Relaxed crystal structures

NiHg3Pb (R-3m), relaxed in r2SCAN:
{"group": "R-3m", "cell": {"a": 8.669, "c": 5.408}, "sites": [["Ni", "3a", 0, 0, 0], ["Pb", "3b", 0, 0, 0.5], ["Hg", "9d", 0.5, 0, 0.5]]}

Ni6Zn5Sb2 (R-3m), relaxed in r2SCAN:
{"group": "R-3m", "cell": {"a": 4.039, "c": 41.11}, "sites": [["Zn", "3a", 0, 0, 0], ["Ni", "6c", 0, 0, 0.3529], ["Zn", "6c", 0, 0, 0.7067], ["Ni", "6c", 0, 0, 0.0603], ["Zn", "6c", 0, 0, 0.4132], ["Ni", "6c", 0, 0, 0.7656], ["Sb", "6c", 0, 0, 0.1247]]}

Ni6Zn5Sb2 (R-3m), relaxed in r2SCAN:
{"group": "R-3m", "cell": {"a": 4.035, "c": 40.14}, "sites": [["Zn", "3a", 0, 0, 0], ["Ni", "6c", 0, 0, 0.6868], ["Zn", "6c", 0, 0, 0.3743], ["Ni", "6c", 0, 0, 0.0618], ["Zn", "6c", 0, 0, 0.7485], ["Ni", "6c", 0, 0, 0.4346], ["Sb", "6c", 0, 0, 0.1281]]}

Ni2Pd4Zn5Sb2 (R-3m), relaxed in r2SCAN:
{"group": "R-3m", "cell": {"a": 4.197, "c": 41.526}, "sites": [["Zn", "3a", 0, 0, 0], ["Pd", "6c", 0, 0, 0.6876], ["Zn", "6c", 0, 0, 0.3771], ["Pd", "6c", 0, 0, 0.0633], ["Zn", "6c", 0, 0, 0.7544], ["Ni", "6c", 0, 0, 0.4369], ["Sb", "6c", 0, 0, 0.1291]]}

Ni7Zn6Ge2 (R-3m), relaxed in r2SCAN:
{"group": "R-3m", "cell": {"a": 4.043, "c": 39.022}, "sites": [["Ni", "3a", 0, 0, 0], ["Zn", "6c", 0, 0, 0.6882], ["Ni", "6c", 0, 0, 0.3752], ["Zn", "6c", 0, 0, 0.0631], ["Ni", "6c", 0, 0, 0.7522], ["Zn", "6c", 0, 0, 0.4381], ["Ni", "6c", 0, 0, 0.127], ["Ge", "6c", 0, 0, 0.8128]]}

Ni10Zn8GeAs2 (P-3m1), relaxed in r2SCAN:
{"group": "P-3m1", "cell": {"a": 4.012, "c": 19.463}, "sites": [["Ge", "1a", 0, 0, 0], ["Ni", "2d", "1/3", "2/3", 0.0407], ["Zn", "2d", "1/3", "2/3", 0.9118], ["Ni", "2c", 0, 0, 0.1267], ["Zn", "2d", "1/3", "2/3", 0.1707], ["Ni", "2d", "1/3", "2/3", 0.7869], ["Zn", "2c", 0, 0, 0.2557], ["Ni", "2d", "1/3", "2/3", 0.2991], ["Zn", "2d", "1/3", "2/3", 0.659], ["Ni", "2c", 0, 0, 0.383], ["As", "2d", "1/3", "2/3", 0.422]]}

Ni6Zn5As2 (R-3m), relaxed in r2SCAN:
{"group": "R-3m", "cell": {"a": 4.056, "c": 34.78}, "sites": [["Zn", "3a", 0, 0, 0], ["Ni", "6c", 0, 0, 0.3565], ["Zn", "6c", 0, 0, 0.7149], ["Ni", "6c", 0, 0, 0.07], ["Zn", "6c", 0, 0, 0.4271], ["Ni", "6c", 0, 0, 0.7911], ["As", "6c", 0, 0, 0.1378]]}

Ni15Zn12Al2As2 (R-3m), relaxed in r2SCAN:
{"group": "R-3m", "cell": {"a": 4.02, "c": 82.91}, "sites": [["Ni", "3a", 0, 0, 0], ["Zn", "6c", 0, 0, 0.6766], ["Ni", "6c", 0, 0, 0.3534], ["Zn", "6c", 0, 0, 0.0298], ["Ni", "6c", 0, 0, 0.7067], ["Al", "6c", 0, 0, 0.3831], ["Ni", "6c", 0, 0, 0.0596], ["Zn", "6c", 0, 0, 0.7364], ["Ni", "6c", 0, 0, 0.4128], ["Zn", "6c", 0, 0, 0.0897], ["Ni", "6c", 0, 0, 0.766], ["Zn", "6c", 0, 0, 0.443], ["Ni", "6c", 0, 0, 0.1197], ["Zn", "6c", 0, 0, 0.7962], ["Ni", "6c", 0, 0, 0.4728], ["As", "6c", 0, 0, 0.1485]]}

Ni15Zn12Al2As2 (P2/m), relaxed in r2SCAN:
{"group": "P2/m", "cell": {"a": 8.028, "b": 8.007, "c": 5.772, "beta": 89.75}, "sites": [["Ni", "1b", 0, 0.5, 0], ["Ni", "1c", 0, 0, 0.5], ["Ni", "1d", 0.5, 0, 0], ["Ni", "1e", 0.5, 0.5, 0], ["Ni", "1f", 0, 0.5, 0.5], ["Ni", "1g", 0.5, 0, 0.5], ["Ni", "1h", 0.5, 0.5, 0.5], ["Ni", "4o", 0.2568, 0.2512, 0.011], ["Ni", "4o", 0.2441, 0.2438, 0.4951], ["As", "2m", 0.2486, 0, 0.2477], ["Zn", "2m", 0.2418, 0, 0.7626], ["Al", "2n", 0.2493, 0.5, 0.7496], ["Zn", "2n", 0.2495, 0.5, 0.2546], ["Zn", "4o", 0.9932, 0.2476, 0.2384], ["Zn", "4o", 0.5078, 0.2534, 0.2552]]}

Ni15Zn12Al2As2 (C2/m), relaxed in r2SCAN:
{"group": "C2/m", "cell": {"a": 7.506, "b": 3.798, "c": 26.208, "beta": 92.05}, "sites": [["Ni", "2a", 0, 0, 0], ["Zn", "4i", 0.6897, 0, 0.0311], ["Ni", "4i", 0.3794, 0, 0.0622], ["Zn", "4i", 0.0689, 0, 0.0933], ["Ni", "4i", 0.7585, 0, 0.1246], ["Zn", "4i", 0.4483, 0, 0.1556], ["Ni", "4i", 0.1379, 0, 0.1866], ["Zn", "4i", 0.8288, 0, 0.2178], ["Ni", "4i", 0.5194, 0, 0.2499], ["Zn", "4i", 0.209, 0, 0.279], ["Ni", "4i", 0.8997, 0, 0.3124], ["Al", "4i", 0.5879, 0, 0.3427], ["Ni", "4i", 0.273, 0, 0.3725], ["Zn", "4i", 0.9717, 0, 0.4059], ["Ni", "4i", 0.6677, 0, 0.4394], ["As", "4i", 0.3494, 0, 0.4643]]}
